Relaxed structures from a DFT study of a vacancy of O at the 180° domain wall on (010) in polar orthorhombic (Pca21) Hf0.5Zr0.5O2

They can include metastable forms and reference structures, such as a clean host or a free molecule. Learned potentials proposed many of the starting structures, and made any amorphous part.

The defect with the wall at one place (Hf36O143Zr36, charge +2), relaxed in r2SCAN+rVV10:
215
Lattice="5.0629 5.2509 0 -5.0629 5.2509 0 -0.0001 0.0004 45.5355" pbc="T T T"
O -1.303 4.091 0.01
O 3.76 4.091 0.01
O -3.84 6.321 0.019
O 1.223 6.321 0.019
Hf 0.01 2.548 1.214
Zr -2.486 5.337 1.237
Zr 2.577 5.337 1.237
Hf 0.01 7.799 1.215
O 1.735 1.942 2.24
O 1.735 7.193 2.241
O -0.791 6.047 2.278
O 4.272 6.047 2.278
O -0.87 3.453 2.804
O -0.87 8.704 2.804
O -3.401 4.533 2.854
O 1.662 4.533 2.854
Zr -2.589 2.785 3.883
Zr 2.474 2.785 3.883
Hf -0.061 5.117 3.899
Hf -0.061 10.368 3.899
O -1.307 1.435 4.902
O -3.853 6.468 4.899
O 1.21 6.468 4.899
O -1.307 6.686 4.902
O 1.221 3.849 5.265
O -1.294 4.051 5.263
O 3.769 4.051 5.263
O 1.221 9.1 5.265
Hf -0.046 2.475 6.238
Zr -2.577 5.419 6.245
Zr 2.486 5.419 6.244
Hf -0.046 7.726 6.238
O 1.772 1.957 7.239
O 1.772 7.208 7.238
O -0.747 5.983 7.265
O 4.316 5.982 7.265
O -0.741 3.348 7.949
O -0.741 8.599 7.949
O -3.281 4.588 7.976
O 1.782 4.588 7.977
Zr -2.578 2.795 8.919
Zr 2.486 2.796 8.92
Hf -0.047 5.089 8.927
Hf -0.048 10.339 8.928
O -1.314 1.4 9.931
O -3.859 6.483 9.929
O 1.203 6.483 9.928
O -1.314 6.652 9.933
O 1.226 3.851 10.329
O -1.29 4.031 10.325
O 3.773 4.03 10.328
O 1.226 9.104 10.328
Hf -0.05 2.46 11.255
Zr -2.578 5.414 11.261
Zr 2.483 5.415 11.264
Hf -0.047 7.712 11.259
O 1.768 1.941 12.282
O -0.747 5.978 12.307
O 4.318 5.976 12.307
O 1.778 7.2 12.275
O -0.717 3.332 12.992
O -3.257 4.585 13.024
O 1.806 4.585 13.024
O -0.714 8.585 12.998
Zr -2.555 2.789 13.941
Zr 2.503 2.786 13.937
Hf -0.03 5.079 13.949
Hf -0.02 10.335 13.947
O -1.298 1.397 14.982
O -3.839 6.465 14.999
O 1.211 6.474 14.967
O -1.31 6.65 14.98
O 1.255 3.824 15.373
O -1.266 4.037 15.356
O 3.803 4.032 15.361
O 1.258 9.087 15.379
Hf -0.034 2.448 16.297
Zr -2.561 5.396 16.302
Zr 2.507 5.396 16.279
Hf -0.043 7.717 16.273
O 1.72 7.15 17.328
O 1.711 1.886 17.434
O -0.775 6.019 17.363
O 4.292 5.985 17.393
O -0.743 3.36 17.972
O 1.827 4.552 18.026
O -0.685 8.621 18.038
O -3.239 4.591 18.09
Zr -2.55 2.737 18.924
Hf 0.045 5.091 18.924
Zr 2.597 2.771 18.987
Hf 0.038 10.355 19.021
O -1.277 1.434 20.012
O 1.257 6.369 20.085
O -1.253 6.644 20.058
O -1.209 4.031 20.279
O 1.297 3.733 20.363
O 3.845 4.087 20.397
O -3.815 6.399 20.417
O 1.299 8.954 20.374
Hf -0.144 2.542 21.289
Zr -2.438 5.192 21.381
Zr 2.517 5.358 21.41
Hf -0.046 7.728 21.396
O -0.807 0.909 22.468
O 1.599 7.039 22.504
O -1.089 6.215 22.584
O -1.017 3.559 22.845
O 1.554 4.257 22.92
O -3.459 4.596 22.994
O -0.883 8.769 22.992
Zr -2.602 2.818 24.091
Hf -0.042 5.173 24.086
Hf -0.048 10.438 24.095
Zr 2.607 2.89 24.247
O -3.752 6.546 24.915
O -1.255 1.544 25.085
O 1.27 6.459 25.085
O -1.207 6.783 25.166
O -1.302 4.158 25.339
O 1.216 3.909 25.433
O 3.749 4.141 25.425
O 1.205 9.13 25.403
Hf -0.056 2.573 26.486
Zr -2.561 5.452 26.507
Zr 2.478 5.461 26.547
Hf -0.007 7.805 26.546
O 1.69 1.96 27.416
O -0.823 0.86 27.5
O 1.692 7.195 27.504
O -0.857 6.11 27.553
O -0.892 3.498 28.014
O -0.886 8.741 28.046
O -3.422 4.579 28.052
O 1.65 4.577 28.097
Zr -2.546 2.778 29.189
Zr 2.5 2.755 29.163
Hf -0.052 5.209 29.198
Hf 5.002 5.203 29.175
O -1.24 1.556 30.245
O 1.093 3.7 30.346
O -3.791 6.39 30.254
O 1.263 6.4 30.296
O -1.251 6.808 30.266
O 1.094 8.968 30.338
O -1.421 4.242 30.361
O 3.635 4.237 30.359
Hf -0.165 2.683 31.633
Hf -0.157 7.936 31.625
Zr -2.753 5.22 31.663
Zr 2.315 5.199 31.665
O -1.797 3.417 32.63
O 3.277 3.416 32.639
O 0.74 4.355 32.694
O 0.742 9.612 32.689
O 0.974 1.66 32.987
O 3.504 6.117 33.038
O 0.96 6.918 33.007
O -1.566 6.108 33.052
Zr -2.57 7.734 34.246
Zr 2.489 7.737 34.244
Hf -0.043 0.117 34.267
Hf -0.041 5.371 34.271
O -1.343 4.076 35.239
O 3.72 4.077 35.24
O 1.177 3.769 35.252
O 1.176 9.022 35.251
O -1.314 1.423 35.549
O -3.86 6.425 35.545
O 1.204 6.427 35.553
O -1.313 6.674 35.556
Hf -0.069 2.762 36.629
Zr -2.606 5.083 36.638
Zr 2.457 5.082 36.639
Hf -0.067 8.014 36.631
O -1.866 3.292 37.581
O 0.656 4.501 37.61
O -1.864 8.544 37.582
O 0.657 9.752 37.61
O 0.695 1.857 38.247
O -1.828 5.93 38.279
O 3.235 5.931 38.278
O 0.693 7.109 38.251
Hf -0.044 0.135 39.313
Hf -0.044 5.386 39.313
Zr -2.576 7.703 39.305
Zr 2.487 7.704 39.306
O 1.196 3.806 40.282
O -1.318 4.026 40.281
O 3.745 4.026 40.281
O 1.196 9.058 40.282
O -1.298 1.402 40.637
O -3.844 6.428 40.634
O 1.22 6.428 40.635
O -1.298 6.653 40.638
Hf -0.031 2.747 41.656
Zr -2.567 5.084 41.672
Zr 2.496 5.083 41.672
Hf -0.031 7.998 41.656
O -1.755 3.331 42.689
O 0.776 4.416 42.738
O -1.755 8.582 42.689
O 0.776 9.667 42.738
O 0.715 1.817 43.263
O -1.811 5.927 43.3
O 3.252 5.927 43.3
O 0.715 7.068 43.263
Zr 2.407 2.53 44.319
Hf -0.09 5.318 44.34
Hf 4.973 5.318 44.34
Zr 2.407 7.781 44.319
O -1.295 1.544 45.524
O 1.208 3.775 45.528
O -1.295 6.795 45.524
O 1.208 9.026 45.529
